Relaxed point defects in NaInGeSe4 (Pnma)

Each is one defect in a periodic cell, named by the atoms that it adds and removes. Nearby atoms may have rearranged, and its site needn't be the most stable one. Unless it was free, the lattice is the bulk crystal's, which may come from another functional.

Se in place of one Na atom (Ge8In8Na7Se33, charge +1), loosely relaxed in r2SCAN+rVV10:
56
Lattice="0 8.1618 -6.4165 0 8.1618 6.4165 14.4155 0 0" pbc="T T T"
In 0.111 8.198 -6.385
Se 5.064 8.269 -4.808
Se 12.326 8.286 -4.81
Se 1.136 10.203 -4.797
Ge 13.328 10.207 -3.869
In 7.347 7.942 -3.548
Na 11.051 6.224 -3.176
In 7.124 4.014 -3.148
Ge 1.184 6.058 -2.619
Se 3.423 10.211 -1.887
Se 6.177 6.16 -1.744
Se 9.266 8.154 -1.683
Se 5.831 10.209 -1.681
Se 9.271 12.258 -1.687
Se 2.238 4.193 -1.63
Se 9.365 4.25 -1.63
Se 13.192 2.037 -1.49
Se 13.444 6.098 -1.546
Se 2.216 7.941 -1.508
Se 13.135 10.21 -1.515
Se 2.238 12.456 -1.521
Se 13.461 14.294 -1.543
Ge 8.351 6.188 -0.734
Ge 8.353 14.224 -0.736
Na 10.65 2.052 -0.03
In 0.109 4.043 0.031
Na 3.915 6.054 0.015
In 14.297 8.161 0.012
Na 10.575 10.21 0.02
In 14.331 12.249 0.029
Na 3.925 14.351 0.017
Ge 6.008 2.036 0.65
Ge 5.907 10.204 0.702
Se 1.334 6.162 1.467
Se 0.978 10.198 1.497
Se 1.343 14.255 1.475
Se 8.231 2.032 1.563
Se 5.071 3.974 1.597
Se 12.328 3.969 1.61
Se 8.588 6.299 1.603
Se 4.958 8.257 1.62
Se 8.13 10.2 1.635
Se 4.951 12.146 1.627
Se 8.58 14.092 1.601
Se 12.191 8.284 1.667
Se 12.206 12.132 1.666
Ge 13.239 10.206 2.584
In 7.344 4.285 2.876
In 7.137 8.214 3.249
Na 3.314 10.194 3.154
Na 11.057 6.03 3.251
Ge 1.193 6.186 3.787
Se 6.181 6.086 4.668
Se 5.817 10.193 4.724
Se 2.248 8.041 4.794
Se 9.367 8.002 4.794

Se in place of one Na atom (Ge8In8Na7Se33, charge +3), loosely relaxed in r2SCAN+rVV10:
56
Lattice="0 8.1618 -6.4165 0 8.1618 6.4165 14.4155 0 0" pbc="T T T"
Se 12.493 8.288 -4.796
Se 8.382 6.202 -4.68
Se 4.723 8.377 -4.688
Se 8.05 10.192 -4.689
Ge 13.458 10.21 -3.837
Se 3.3 10.199 -3.333
Na 10.946 6.179 -3.187
In 7.182 8.173 -3.07
In 7.175 12.206 -3.055
Ge 1.239 6.183 -2.707
Se 2.288 8.145 -1.757
Se 2.283 12.262 -1.768
Se 2.259 4.322 -1.681
Se 6.169 6.09 -1.653
Se 13.481 6.249 -1.658
Se 5.774 10.19 -1.658
Se 13.484 14.166 -1.654
Se 9.363 4.173 -1.571
Se 13.273 2.043 -1.455
Se 9.325 8.063 -1.465
Se 13.189 10.207 -1.511
Se 9.335 12.348 -1.48
Ge 8.349 6.078 -0.617
Ge 8.352 14.324 -0.617
In 0.051 4.218 -0.155
Na 3.886 6.201 -0.025
In 14.395 8.201 0.01
In 14.403 12.218 0.009
Na 3.891 14.186 -0.023
Na 10.636 2.053 0.104
Na 10.637 10.221 0.118
Ge 5.899 2.036 0.666
Ge 5.918 10.194 0.733
Se 1.388 6.154 1.375
Se 1.396 14.269 1.379
Se 1.291 2.047 1.515
Se 1.093 10.21 1.489
Se 12.497 3.975 1.628
Se 8.154 10.197 1.644
Se 4.728 3.859 1.729
Se 8.388 6.012 1.736
Se 4.977 8.262 1.673
Se 12.308 8.287 1.699
Se 4.971 12.122 1.673
Se 12.319 12.146 1.704
Ge 13.349 10.213 2.589
Na 10.951 6.093 3.232
In 7.237 8.139 3.182
In 7.217 12.234 3.205
Na 3.355 10.195 3.251
Ge 1.239 6.069 3.707
Se 2.27 7.918 4.745
Se 6.173 6.145 4.761
Se 5.827 10.189 4.78
Se 9.361 8.075 4.857
In 0.058 8.036 6.266

Se in place of one Na atom (Ge8In8Na7Se33, charge -1), loosely relaxed in r2SCAN+rVV10:
56
Lattice="0 8.1618 -6.4165 0 8.1618 6.4165 14.4155 0 0" pbc="T T T"
Se 5.027 8.228 -4.762
Se 12.247 8.295 -4.84
Se 8.199 10.195 -4.763
Se 8.579 5.991 -4.71
Ge 13.278 10.211 -3.915
In 7.283 7.989 -3.379
Na 11.064 6.105 -3.258
In 7.179 4.015 -3.038
Ge 1.043 6.018 -2.696
Se 2.125 7.945 -1.928
Se 2.105 12.454 -1.939
Se 2.121 4.131 -1.73
Se 5.811 2.041 -1.593
Se 13.307 6.044 -1.584
Se 6.21 6.166 -1.603
Se 9.39 8.079 -1.633
Se 6.221 10.192 -1.576
Se 13.082 10.204 -1.578
Se 9.394 12.33 -1.64
Se 6.209 14.229 -1.606
Se 9.386 4.239 -1.525
Se 3.935 10.209 -1.053
Ge 8.402 6.187 -0.627
Ge 8.4 14.216 -0.627
In 0.041 8.161 -0.196
In 0.032 12.256 -0.194
Na 3.73 6.14 -0.106
Na 3.723 14.239 -0.124
Na 10.621 2.047 0.007
In 0.013 4.048 -0.045
Na 10.567 10.211 0.061
Ge 5.957 2.031 0.758
Ge 6.037 10.196 0.797
Se 1.23 6.209 1.361
Se 1.043 10.212 1.386
Se 1.234 14.212 1.362
Se 1.056 2.05 1.525
Se 12.283 8.287 1.52
Se 12.28 12.133 1.527
Se 12.245 3.966 1.582
Se 5.022 3.985 1.672
Se 8.572 6.24 1.707
Se 5.111 8.221 1.691
Se 5.119 12.177 1.689
Se 8.279 10.193 1.859
Ge 13.282 10.21 2.452
In 7.281 4.237 3.042
Na 3.357 10.2 3.085
Na 11.058 6.166 3.155
In 7.171 8.22 3.38
Ge 1.034 6.228 3.718
Se 2.123 8.106 4.691
Se 13.302 6.205 4.834
Se 13.107 10.205 4.807
Se 9.377 8.009 4.899
In 0.019 8.206 6.374

Se in place of one Na atom (Ge8In8Na7Se33, charge +2, atomic moments summing to 0.7 μB), relaxed in r2SCAN+rVV10:
56
Lattice="0 8.1618 -6.4165 0 8.1618 6.4165 14.4155 0 0" pbc="T T T"
Se 12.291 8.26 -4.878
Se 8.415 6.186 -4.61
Se 4.795 8.381 -4.603
Se 8.109 10.196 -4.65
Ge 13.266 10.209 -3.965
Se 3.411 10.195 -3.323
Na 10.992 6.147 -3.194
In 7.228 4.078 -3.107
In 7.24 8.182 -3.006
In 7.229 12.2 -2.989
Ge 1.239 6.157 -2.735
Se 2.279 8.134 -1.806
Se 2.279 12.272 -1.815
Se 2.243 4.292 -1.708
Se 13.479 6.209 -1.692
Se 5.828 2.026 -1.579
Se 13.149 2.043 -1.577
Se 6.2 6.11 -1.56
Se 13.127 10.206 -1.609
Se 6.204 14.293 -1.563
Se 9.383 4.194 -1.509
Se 5.962 10.191 -1.548
Se 9.406 8.038 -1.434
Se 9.411 12.375 -1.447
Ge 8.389 6.099 -0.541
Ge 8.392 14.308 -0.541
In 14.41 4.128 -0.165
In 14.381 8.207 -0.095
In 14.392 12.208 -0.093
Na 3.837 6.216 -0.004
Na 3.838 14.182 -0.006
Na 10.585 2.06 0.073
Na 10.637 10.219 0.083
Ge 5.953 2.038 0.726
Ge 6.104 10.198 0.8
Se 1.32 6.139 1.343
Se 1.325 14.282 1.346
Se 1.015 2.048 1.364
Se 1.05 10.207 1.421
Se 12.298 4 1.544
Se 12.278 8.27 1.595
Se 12.291 12.155 1.599
Se 5.082 8.274 1.693
Se 5.07 12.117 1.694
Se 4.795 3.855 1.813
Se 8.423 6.026 1.806
Se 8.282 10.198 1.805
Ge 13.284 10.209 2.493
Na 10.997 6.118 3.225
Na 3.356 10.193 3.192
In 7.258 8.132 3.281
Ge 1.238 6.089 3.68
Se 13.481 6.037 4.727
Se 2.243 7.949 4.715
Se 9.389 8.058 4.921
In 14.408 8.123 6.253

Se in place of one Na atom (Ge8In8Na7Se33, charge -2, atomic moments summing to 0.7 μB), loosely relaxed in r2SCAN+rVV10:
56
Lattice="0 8.1618 -6.4165 0 8.1618 6.4165 14.4155 0 0" pbc="T T T"
Se 5.06 8.244 -4.846
Se 12.274 8.289 -4.847
Se 8.578 6.133 -4.705
Se 8.223 10.193 -4.729
Ge 13.296 10.21 -3.924
Na 11.066 6.122 -3.268
In 7.186 8.142 -3.21
Ge 1.101 6.055 -2.707
Se 2.15 7.988 -1.887
Se 2.142 12.422 -1.898
Se 2.143 4.145 -1.733
Se 5.923 10.193 -1.723
Se 13.077 2.044 -1.57
Se 9.448 4.232 -1.574
Se 13.349 6.042 -1.614
Se 6.248 6.12 -1.627
Se 9.408 8.048 -1.604
Se 13.079 10.204 -1.591
Se 9.411 12.358 -1.615
Ge 8.421 6.145 -0.62
Ge 8.42 14.255 -0.621
Se 3.317 10.209 -0.302
In 0.035 8.158 -0.188
In 0.035 12.255 -0.19
In 0.037 4.049 -0.058
Na 3.78 6.194 -0.098
Na 3.779 14.199 -0.099
Na 10.591 2.042 0.026
Na 10.564 10.213 0.043
Ge 6.022 2.032 0.676
Ge 5.748 10.194 0.668
Se 1.097 10.208 1.34
Se 1.259 6.202 1.353
Se 1.265 14.211 1.354
Se 1.078 2.05 1.525
Se 12.266 8.293 1.508
Se 12.269 12.133 1.51
Se 5.061 3.983 1.574
Se 12.27 3.965 1.571
Se 8.166 10.193 1.634
Se 8.576 6.096 1.712
Se 5.127 8.167 1.745
Se 5.132 12.226 1.742
Ge 13.271 10.212 2.482
Na 11.069 6.144 3.141
Na 3.41 10.202 3.15
In 7.184 4.086 3.209
In 7.311 8.195 3.223
In 7.313 12.196 3.224
Ge 1.093 6.194 3.709
Se 2.144 8.099 4.686
Se 5.956 10.199 4.747
Se 6.247 6.115 4.789
Se 13.344 6.207 4.807
Se 9.442 8.01 4.847
In 0.043 8.204 6.361

Se in place of one Ge atom (Ge7In8Na8Se33, charge +2), loosely relaxed in r2SCAN+rVV10:
56
Lattice="0 8.1618 -6.4165 0 8.1618 6.4165 14.4155 0 0" pbc="T T T"
In 14.412 8.162 -6.415
Se 5.044 8.312 -4.877
Se 12.238 8.274 -4.777
Se 8.52 6.206 -4.706
Se 8.33 10.196 -4.646
Ge 13.239 10.204 -3.846
Na 11.065 6.112 -3.168
Na 3.289 10.192 -3.204
In 7.25 8.178 -3.109
In 7.22 12.207 -3.088
Ge 1.175 6.107 -2.576
Se 6.168 6.125 -1.685
Se 2.162 8.05 -1.656
Se 5.857 10.188 -1.702
Se 2.165 12.352 -1.663
Se 9.307 4.146 -1.565
Se 2.19 4.204 -1.615
Se 13.151 2.041 -1.51
Se 13.415 6.115 -1.538
Se 9.4 8.025 -1.518
Se 13.113 10.2 -1.506
Se 9.388 12.386 -1.528
Se 13.414 14.282 -1.538
Ge 8.348 6.095 -0.642
Ge 8.347 14.315 -0.638
Na 3.761 6.184 -0.068
Na 3.759 14.221 -0.074
Na 10.693 2.047 0.012
In -0.001 4.079 0.002
In 14.404 8.162 -0.016
Na 10.665 10.215 0.043
In 14.407 12.238 -0.02
Se 6.065 2.042 0.562
Ge 6.049 10.203 0.652
Se 1.001 2.042 1.533
Se 1.306 6.12 1.499
Se 1.017 10.205 1.495
Se 1.309 14.287 1.5
Se 5.029 3.928 1.553
Se 12.242 3.974 1.644
Se 12.258 8.275 1.646
Se 8.245 10.198 1.626
Se 5.04 12.108 1.635
Se 8.519 6.007 1.706
Se 5.044 8.303 1.655
Se 12.264 12.139 1.65
Ge 13.271 10.205 2.567
In 7.327 8.051 3.07
In 7.296 12.331 3.09
Na 11.061 6.141 3.247
Na 3.238 10.208 3.204
Ge 1.174 6.134 3.838
Se 5.856 10.183 4.614
Se 6.168 6.129 4.731
Se 2.185 8.04 4.799
Se 9.313 8.099 4.861

Se in place of one Ge atom (Ge7In8Na8Se33, charge +1, atomic moments summing to 0.7 μB), relaxed in r2SCAN+rVV10:
56
Lattice="0 8.1618 -6.4165 0 8.1618 6.4165 14.4155 0 0" pbc="T T T"
Se 5.178 8.343 -4.941
Se 12.273 8.26 -4.781
Se 8.507 6.148 -4.667
Se 8.63 10.194 -4.364
Ge 13.253 10.204 -3.861
Na 3.369 10.192 -3.259
Na 11.03 6.083 -3.149
In 7.314 8.192 -3.126
In 7.312 12.2 -3.118
Ge 1.162 6.119 -2.595
Se 6.167 6.162 -1.675
Se 2.141 8.059 -1.672
Se 5.89 10.198 -1.715
Se 2.14 12.338 -1.679
Se 2.184 4.21 -1.644
Se 13.403 6.105 -1.552
Se 13.401 14.292 -1.551
Se 13.152 2.04 -1.515
Se 9.238 4.1 -1.512
Se 9.435 7.972 -1.464
Se 13.082 10.202 -1.52
Se 9.435 12.439 -1.472
Ge 8.335 6.078 -0.599
Ge 8.335 14.33 -0.598
Na 3.766 6.158 -0.07
Na 3.768 14.235 -0.077
Na 10.697 2.052 0.039
In 0.019 4.087 -0.004
In 14.37 8.161 -0.04
In 14.372 12.245 -0.038
Na 10.618 10.211 0.064
Se 6.247 2.036 0.467
Ge 6.014 10.2 0.634
Se 1.023 2.043 1.521
Se 5.181 3.892 1.487
Se 1.302 6.141 1.48
Se 0.966 10.205 1.469
Se 1.305 14.268 1.48
Se 12.279 3.991 1.642
Se 4.997 8.286 1.594
Se 12.231 8.274 1.634
Se 4.994 12.113 1.592
Se 12.234 12.139 1.639
Se 8.512 6.078 1.748
Se 8.191 10.199 1.656
Ge 13.232 10.204 2.559
In 7.204 8.105 3.145
Na 3.188 10.198 3.124
In 7.187 12.286 3.155
Na 11.032 6.172 3.269
Ge 1.16 6.12 3.821
Se 5.696 10.194 4.573
Se 6.169 6.087 4.739
Se 2.181 8.026 4.777
Se 9.241 8.148 4.913
In 0.015 8.157 6.411

Se in place of one In atom (Ge8In7Na8Se33, charge +1), loosely relaxed in r2SCAN+rVV10:
56
Lattice="0 8.1618 -6.4165 0 8.1618 6.4165 14.4155 0 0" pbc="T T T"
Se 12.285 8.236 -4.815
Se 5.039 8.272 -4.842
Se 8.495 6.125 -4.715
Se 8.213 10.199 -4.734
Ge 13.292 10.171 -3.873
In 7.203 4.082 -3.209
Na 10.966 6.095 -3.179
In 7.2 8.162 -3.203
Na 3.445 10.206 -3.232
Ge 1.111 6.185 -2.587
Se 2.136 4.245 -1.702
Se 6.197 6.122 -1.675
Se 5.915 10.206 -1.701
Se 9.369 4.186 -1.575
Se 9.377 8.046 -1.581
Se 2.137 8.08 -1.641
Se 2.096 12.366 -1.647
Se 9.372 12.355 -1.572
Se 13.153 1.987 -1.467
Se 13.359 6.124 -1.546
Se 13.089 10.178 -1.534
Se 13.351 14.351 -1.487
Ge 8.378 6.12 -0.641
Ge 8.374 14.287 -0.641
Na 10.554 2.04 0.025
In 0.04 4.122 -0.004
Na 3.841 6.131 -0.037
In 14.406 8.16 -0.009
Na 10.559 10.192 0.034
In 14.375 12.191 -0.009
Na 3.85 14.285 -0.03
Ge 6.035 2.04 0.64
Ge 6.03 10.205 0.64
Se 1.061 1.967 1.475
Se 1.314 6.141 1.52
Se 1.053 10.19 1.532
Se 1.258 14.326 1.452
Se 5.035 3.971 1.57
Se 12.317 3.953 1.634
Se 12.265 8.238 1.628
Se 5.032 8.276 1.577
Se 5.04 12.14 1.571
Se 8.495 6.118 1.699
Se 8.209 10.202 1.674
Se 12.277 12.074 1.688
Ge 13.3 10.131 2.572
In 7.203 4.081 3.208
Na 10.964 6.118 3.231
In 7.207 8.162 3.202
Na 3.445 10.227 3.17
Ge 1.119 6.148 3.86
Se 6.196 6.125 4.733
Se 5.912 10.2 4.714
Se 2.125 8.084 4.801
Se 9.37 8.053 4.838
Se 14.413 8.157 6.411

Na in place of one Se atom (Ge8In8Na9Se31, charge +1), loosely relaxed in r2SCAN+rVV10:
56
Lattice="0 8.1618 -6.4165 0 8.1618 6.4165 14.4155 0 0" pbc="T T T"
In 0.009 8.162 -6.364
Se 12.21 8.321 -4.794
Se 8.3 10.14 -4.849
Se 5.126 8.268 -4.526
Ge 13.182 10.255 -3.838
In 7.575 7.773 -3.668
Na 3.165 10.41 -3.272
Na 11.077 6.233 -3.144
Ge 1.221 6.167 -2.544
Se 9.355 4.239 -1.657
Se 9.412 12.274 -1.694
Se 2.176 4.241 -1.575
Se 6.144 5.956 -1.632
Se 2.187 8.126 -1.593
Se 9.129 8.157 -1.603
Se 13.139 2.054 -1.499
Se 13.444 6.205 -1.525
Se 13.102 10.226 -1.49
Se 2.205 12.432 -1.537
Se 13.42 14.311 -1.504
Na 5.047 8.507 -1.435
Ge 8.413 14.224 -0.763
Ge 8.311 6.12 -0.701
Na 10.64 2.055 -0.101
In 14.355 4.111 -0.024
In 14.393 12.258 0.007
In 0.004 8.186 0.075
Na 10.588 10.255 0.117
Na 3.894 14.344 0.083
Na 3.8 5.981 0.23
Ge 6.06 10.413 0.388
Ge 6.06 1.978 0.729
Se 0.946 2.094 1.531
Se 4.99 8.373 1.543
Se 1.006 10.242 1.547
Se 1.326 14.319 1.538
Se 12.186 4.005 1.608
Se 1.257 6.125 1.554
Se 8.635 6.248 1.619
Se 12.232 8.329 1.648
Se 8.672 13.94 1.562
Se 8.179 10.18 1.721
Se 5.044 12.19 1.72
Se 12.259 12.192 1.667
Se 5.14 3.884 1.77
Ge 13.243 10.253 2.583
In 7.496 4.24 2.924
In 7.094 8.135 3.129
Na 3.348 10.257 3.152
Na 11.112 6.156 3.251
In 7.068 11.958 3.378
Ge 1.197 6.18 3.899
Se 6.223 5.994 4.687
Se 9.312 8.035 4.765
Se 2.183 8.104 4.837
Se 5.739 10.014 4.84

Na in place of one Se atom (Ge8In8Na9Se31, charge +3), relaxed in r2SCAN+rVV10:
56
Lattice="0 8.1618 -6.4165 0 8.1618 6.4165 14.4155 0 0" pbc="T T T"
In 14.339 8.226 -6.289
Se 5.152 8.224 -5.003
Se 8.545 6.09 -4.73
Se 12.217 8.372 -4.688
Se 8.239 10.228 -4.734
Ge 13.256 10.29 -3.784
Na 3.526 10.038 -3.596
In 7.254 8.139 -3.285
Na 10.981 6.177 -3.131
Ge 1.179 6.072 -2.621
Se 6.209 6.128 -1.756
Se 2.293 8.018 -1.806
Se 5.89 10.188 -1.749
Se 2.156 4.225 -1.579
Se 9.413 4.222 -1.56
Se 13.434 6.212 -1.573
Se 9.361 8.065 -1.585
Se 9.257 12.32 -1.572
Se 13.074 2.125 -1.374
Se 13.26 10.233 -1.397
Se 13.169 14.242 -1.409
Ge 8.362 6.131 -0.663
Ge 8.325 14.279 -0.645
Na 10.537 10.207 -0.166
Na 3.967 6.13 -0.065
In 0.242 8.157 -0.085
Na 3.381 10.14 -0.147
Na 3.831 14.389 -0.111
In 14.369 4.166 0.03
Na 10.522 2.083 0.057
In 14.041 12.347 0.223
Ge 6.117 2.047 0.565
Ge 6.207 10.209 0.594
Se 5.081 12.122 1.446
Se 1.25 14.243 1.406
Se 5.027 3.933 1.495
Se 1.41 6.034 1.539
Se 5.052 8.346 1.525
Se 1.047 10.384 1.546
Se 1.003 2.134 1.587
Se 12.251 4.05 1.71
Se 8.452 6.152 1.678
Se 8.32 10.199 1.68
Se 11.983 11.912 1.777
Se 12.802 8.015 2.062
Ge 13.34 10.263 2.75
In 7.155 4.117 3.148
In 7.253 8.18 3.217
In 7.277 12.259 3.189
Na 10.803 6.027 3.298
Na 3.481 10.271 3.301
Ge 0.264 6.931 3.357
Se 1.827 8.099 4.64
Se 5.975 10.235 4.64
Se 6.16 6.153 4.684
Se 9.377 8.038 4.884

Na in place of one Se atom (Ge8In8Na9Se31, charge -1), loosely relaxed in r2SCAN+rVV10:
56
Lattice="0 8.1618 -6.4165 0 8.1618 6.4165 14.4155 0 0" pbc="T T T"
Se 5.245 8.151 -5.018
Se 12.3 8.396 -4.758
Se 8.278 10.232 -4.782
Se 8.605 6.108 -4.744
Ge 13.309 10.377 -3.936
Na 3.438 9.668 -3.447
In 7.274 8.159 -3.26
In 7.17 12.232 -3.211
Na 11.236 6.245 -3.018
Ge 1.536 6.566 -2.727
Se 5.9 10.181 -1.763
Se 2.331 4.443 -1.688
Se 6.166 6.12 -1.747
Se 9.356 4.192 -1.615
Se 9.354 8.024 -1.584
Se 13.419 10.384 -1.562
Se 9.376 12.376 -1.637
Se 13.151 2.13 -1.503
Se 13.705 6.434 -1.542
Se 2.592 8.496 -1.017
Na 1.888 11.253 -0.805
Ge 8.323 6.084 -0.68
Ge 8.356 14.281 -0.667
In 0.128 4.215 -0.217
Na 10.69 10.113 -0.154
In 13.421 12.638 -0.086
Na 10.684 2.079 -0.01
Na 3.662 14.363 0.044
In 0.126 16.205 0.043
Na 3.862 6.12 0.086
In 0.375 8.017 0.404
Ge 6.108 2.045 0.582
Ge 6.007 10.15 0.595
Se 0.953 13.83 1.184
Se 1.075 2.072 1.454
Se 12.325 4.099 1.494
Se 12.266 8.307 1.536
Se 4.984 12.092 1.487
Se 4.978 3.84 1.62
Se 1.401 5.929 1.649
Se 8.208 10.21 1.571
Se 8.406 6.109 1.66
Se 5.018 8.28 1.652
Se 0.888 10.3 1.686
Se 11.714 12.033 1.776
Ge 13.122 10.247 2.578
Na 10.93 6.159 3.045
In 7.221 12.265 3.098
In 7.171 8.198 3.209
Na 3.254 10.242 3.304
Ge 1.221 5.747 4.079
Se 13.223 6.425 4.649
Se 2.183 7.918 4.738
Se 5.908 10.268 4.668
Se 6.154 6.09 4.76
Se 9.323 8.067 4.812

Na in place of one Se atom (Ge8In8Na9Se31, charge -3), relaxed in r2SCAN+rVV10:
56
Lattice="0 8.1618 -6.4165 0 8.1618 6.4165 14.4155 0 0" pbc="T T T"
Se 12.296 8.262 -4.875
Se 5.096 8.453 -4.929
Se 8.603 6.139 -4.674
Ge 13.305 10.221 -4.013
In 7.235 8.216 -3.391
Na 3.335 9.901 -3.325
Na 11.148 6.274 -3.048
In 6.894 12.238 -2.944
Ge 1.567 6.463 -2.723
Se 6.162 6.102 -1.755
Se 2.349 4.301 -1.708
Se 9.43 4.287 -1.593
Se 13.673 6.264 -1.629
Se 9.295 8.11 -1.592
Se 5.85 10.056 -1.632
Se 13.313 10.176 -1.643
Se 9.324 12.414 -1.619
Se 13.089 2.027 -1.537
Se 6.296 14.449 -1.462
Se 2.525 8.412 -1.042
Ge 8.321 6.161 -0.673
Ge 8.511 14.392 -0.605
Na 2.709 11.349 -0.454
In 0.128 4.089 -0.253
Na 10.649 10.19 -0.188
In 13.709 12.386 -0.147
In 0.118 16.061 -0.084
Na 10.496 2.102 0.089
Na 3.827 14.564 0.062
Na 3.879 5.952 0.187
In 0.268 7.967 0.271
Ge 5.81 2.575 0.643
Ge 6.04 10.084 0.685
Se 1.121 13.768 1.124
Se 1.063 1.922 1.374
Se 12.323 3.974 1.473
Se 1.288 5.876 1.544
Se 12.216 8.289 1.487
Se 4.944 12.045 1.475
Se 5.126 8.148 1.64
Se 0.902 10.207 1.625
Se 8.28 10.27 1.562
Se 8.391 6.054 1.666
Se 11.863 12.057 1.699
Se 8.116 2.279 1.786
Ge 13.132 10.204 2.548
Se 4.444 4.382 2.587
Na 10.942 6.07 3.026
In 7.35 8.175 3.185
Na 3.447 10.097 3.289
In 7.186 12.144 3.255
Ge 1.319 5.582 3.981
Se 13.266 6.2 4.62
Se 2.169 7.82 4.622
Se 6.128 10.109 4.589
Se 9.6 8.067 4.789

Na in place of one Se atom (Ge8In8Na9Se31, charge +2, atomic moments summing to 0.6 μB), loosely relaxed in r2SCAN+rVV10:
56
Lattice="0 8.1618 -6.4165 0 8.1618 6.4165 14.4155 0 0" pbc="T T T"
In 0.033 8.184 -6.281
Se 5.218 8.203 -5.037
Se 8.274 10.237 -4.756
Se 8.543 6.095 -4.73
Se 12.279 8.344 -4.703
Ge 13.244 10.297 -3.797
Na 3.522 9.929 -3.626
In 7.26 8.159 -3.28
In 7.271 4.113 -3.233
Na 10.988 6.215 -3.12
Ge 1.194 6.041 -2.6
Se 2.246 8.019 -1.793
Se 6.193 6.143 -1.743
Se 5.875 10.214 -1.75
Se 9.396 4.236 -1.555
Se 13.432 6.152 -1.598
Se 9.338 8.088 -1.572
Se 9.284 12.317 -1.569
Se 2.18 4.206 -1.548
Se 13.137 2.043 -1.436
Se 13.255 10.243 -1.429
Se 13.267 14.301 -1.413
Ge 8.347 6.144 -0.653
Ge 8.333 14.272 -0.653
Na 3.302 10.182 -0.14
Na 10.617 10.154 -0.073
Na 3.859 14.316 -0.058
Na 10.604 2.058 0.019
In 14.371 4.16 0.039
Na 3.905 6.127 -0.035
In 0.152 8.107 -0.04
In 14.014 12.363 0.202
Ge 6.146 2.052 0.553
Ge 6.181 10.203 0.594
Se 1.295 14.191 1.443
Se 5.041 3.909 1.517
Se 1.356 6.116 1.531
Se 5.039 8.336 1.522
Se 5.044 12.096 1.476
Se 1.003 2.159 1.604
Se 0.966 10.332 1.552
Se 12.218 4.032 1.671
Se 8.47 6.173 1.689
Se 12.44 8.135 1.745
Se 8.302 10.21 1.664
Se 11.969 12.013 1.786
Ge 13.196 10.191 2.66
In 7.195 4.124 3.136
In 7.228 8.197 3.218
Na 10.902 6.064 3.323
Ge 0.36 7.221 3.392
Na 3.39 10.189 3.353
Se 5.964 10.26 4.631
Se 6.167 6.139 4.683
Se 2.116 8.007 4.86
Se 9.355 8.045 4.871

Na in place of one Ge atom (Ge7In8Na9Se32, charge -3), relaxed in r2SCAN+rVV10:
56
Lattice="0 8.1618 -6.4165 0 8.1618 6.4165 14.4155 0 0" pbc="T T T"
Se 12.27 8.28 -4.834
Se 8.539 6.115 -4.708
Se 8.349 10.2 -4.466
Se 4.742 7.913 -4.38
Ge 13.261 10.205 -3.889
In 7.113 8.16 -3.316
Na 10.981 6.155 -3.21
Na 3.451 10.196 -3.179
Ge 1.173 6.142 -2.608
Se 2.146 4.18 -1.706
Se 5.913 10.191 -1.665
Se 9.506 4.175 -1.62
Se 6.301 6.05 -1.626
Se 13.393 6.113 -1.598
Se 2.151 8.042 -1.596
Se 9.393 7.997 -1.583
Se 2.151 12.361 -1.599
Se 9.387 12.403 -1.591
Se 13.079 2.042 -1.522
Se 13.114 10.203 -1.545
Ge 8.467 6.065 -0.624
Ge 8.469 14.337 -0.629
Na 10.531 10.206 -0.1
In 0.018 4.081 -0.041
Na 3.932 6.007 -0.041
In 0.004 8.158 -0.015
In 0.003 12.249 -0.017
Na 3.928 14.398 -0.041
Na 10.41 2.042 0.094
Ge 6.048 10.202 0.634
Na 5.761 2.038 0.79
Se 1.041 2.042 1.525
Se 1.298 6.117 1.461
Se 5.075 8.221 1.476
Se 5.085 12.189 1.476
Se 1.295 14.295 1.461
Se 12.273 3.971 1.584
Se 12.255 8.29 1.593
Se 1.04 10.206 1.554
Se 8.267 10.197 1.613
Se 12.257 12.12 1.596
Se 8.528 6.113 1.714
Se 4.729 4.317 2.031
Ge 13.266 10.205 2.552
In 7.089 4.061 3.118
Na 3.586 10.204 3.082
Na 10.977 6.093 3.204
In 7.177 8.256 3.252
In 7.176 12.137 3.264
Ge 1.174 6.101 3.809
Se 5.998 10.196 4.577
Se 2.147 8.061 4.715
Se 13.392 6.127 4.814
Se 6.298 6.192 4.792
Se 9.505 8.067 4.799
In 0.011 8.165 6.372

Na in place of one Ge atom (Ge7In8Na9Se32, charge -2, atomic moments summing to 0.6 μB), relaxed in r2SCAN+rVV10:
56
Lattice="0 8.1618 -6.4165 0 8.1618 6.4165 14.4155 0 0" pbc="T T T"
Se 12.273 8.278 -4.83
Se 8.528 6.095 -4.695
Se 8.343 10.198 -4.526
Se 4.808 7.886 -4.345
Ge 13.265 10.205 -3.891
In 7.211 8.163 -3.296
Na 10.993 6.153 -3.206
Na 3.409 10.194 -3.185
Ge 1.171 6.128 -2.607
Se 2.152 4.174 -1.697
Se 5.901 10.196 -1.698
Se 9.484 4.186 -1.605
Se 6.261 6.034 -1.61
Se 13.396 6.115 -1.594
Se 2.158 8.034 -1.613
Se 9.373 8 -1.566
Se 2.158 12.369 -1.619
Se 9.369 12.401 -1.576
Se 13.396 14.285 -1.596
Se 13.079 2.042 -1.53
Se 13.129 10.204 -1.546
Ge 8.432 6.061 -0.614
Ge 8.435 14.34 -0.619
Na 10.557 10.207 -0.094
In 0.008 4.078 -0.047
Na 3.876 6.053 -0.026
In 14.413 8.159 -0.02
In 0 12.249 -0.018
Na 3.874 14.352 -0.025
Na 10.459 2.043 0.087
Ge 6.057 10.205 0.615
Na 5.751 2.021 0.787
Se 1.04 2.044 1.512
Se 1.289 6.123 1.463
Se 5.084 8.231 1.457
Se 1.036 10.205 1.535
Se 5.091 12.182 1.459
Se 1.288 14.29 1.463
Se 12.275 3.972 1.59
Se 12.249 8.289 1.59
Se 8.269 10.197 1.595
Se 12.251 12.123 1.593
Se 8.517 6.136 1.727
Se 4.801 4.326 2.047
Ge 13.26 10.205 2.542
In 7.192 4.062 3.128
Na 3.572 10.205 3.079
Na 10.988 6.101 3.208
In 7.176 8.266 3.25
In 7.177 12.129 3.258
Ge 1.173 6.115 3.81
Se 5.99 10.198 4.579
Se 2.154 8.068 4.723
Se 6.259 6.208 4.809
Se 9.482 8.058 4.815
In 0.005 8.17 6.366
